Relaxed structures: In0.8125Ga0.1875As0.5625P0.4375/In0.3125Al0.6875As on InP(001)

Each layer is strained to the substrate's lattice, and an alloy is one quasirandom cell.

A superlattice of the two layers (Al15As38Ga5In28P10), relaxed in r2SCAN:
96
Lattice="8.3226 0 0 0 8.3226 0 0 0 34.9141" pbc="T T T"
In 8.314 8.287 0.745
In 0.036 4.191 0.778
Ga 4.11 4.19 0.791
In 4.157 8.295 0.753
P 2.175 4.172 2.162
As 6.145 4.24 2.219
As 2.081 0.01 2.295
As 6.226 8.235 2.342
In 2.118 2.179 3.745
In 2.109 6.164 3.716
Ga 6.198 6.195 3.723
In 6.212 2.119 3.78
As 8.224 6.212 5.123
P 0.015 2.107 5.176
As 4.245 6.13 5.225
P 4.153 2.198 5.282
In 0.026 0.034 6.645
In 4.138 0.033 6.631
Ga 4.175 4.123 6.676
In 8.305 4.126 6.693
P 6.127 4.134 8.048
P 2.191 4.151 8.023
P 2.1 0.016 8.135
As 6.225 0.023 8.175
In 2.127 6.209 9.531
In 2.157 2.121 9.593
In 6.193 6.152 9.588
In 6.161 2.17 9.65
As 0.003 2.102 11.086
As 0.015 6.212 11.062
P 4.153 2.198 11.202
As 4.14 6.132 11.193
In 4.18 0.043 12.577
Ga 4.122 4.118 12.618
In 8.289 8.311 12.617
In 0.035 4.164 12.66
P 2.196 4.122 14.006
As 2.095 0.043 14.113
As 6.132 4.22 14.082
As 6.21 8.25 14.218
In 2.138 6.169 15.492
In 2.127 2.163 15.633
Ga 6.183 6.19 15.563
In 6.207 2.123 15.672
As 8.252 6.199 16.9
P 0.019 2.109 17.056
As 4.227 6.129 17.069
P 4.153 2.191 17.193
In 4.145 0.006 18.522
Al 4.158 4.144 18.545
In 0.012 4.162 18.535
In 0.025 8.313 18.456
As 2.178 4.167 20.044
As 6.15 4.243 19.971
As 6.265 8.238 20.018
As 2.067 8.319 20.109
Al 2.093 2.093 21.434
Al 2.095 6.23 21.431
Al 6.234 6.231 21.397
In 6.238 2.09 21.454
As 4.183 6.246 22.785
As 8.307 6.23 22.768
As 0.106 2.087 22.896
As 4.061 2.078 22.91
Al -0.001 4.193 24.182
Al 4.166 4.195 24.182
Al 0 8.287 24.187
Al 4.165 8.29 24.188
As 2.082 4.275 25.491
As 2.092 8.213 25.512
As 6.232 0 25.572
As 6.245 4.162 25.553
In 2.098 2.092 26.945
Al 6.23 2.093 26.945
Al 2.094 6.233 26.944
Al 6.23 6.231 26.937
As 0.01 6.257 28.244
As 4.152 6.148 28.312
As 8.223 2.065 28.361
As 4.266 2.176 28.426
In 0.01 4.198 29.847
Al 4.161 4.197 29.83
In 4.163 8.289 29.843
In 0.004 8.283 29.903
As 2.188 4.16 31.333
As 6.14 4.29 31.269
As 6.216 8.21 31.43
As 2.114 0.008 31.472
Al 2.117 6.208 32.747
Al 2.121 2.122 32.775
In 6.205 2.138 32.757
Al 6.201 6.195 32.795
As 0.01 6.216 34.044
As 0.091 2.098 34.147
As 4.143 6.133 34.176
As 4.073 2.19 34.271
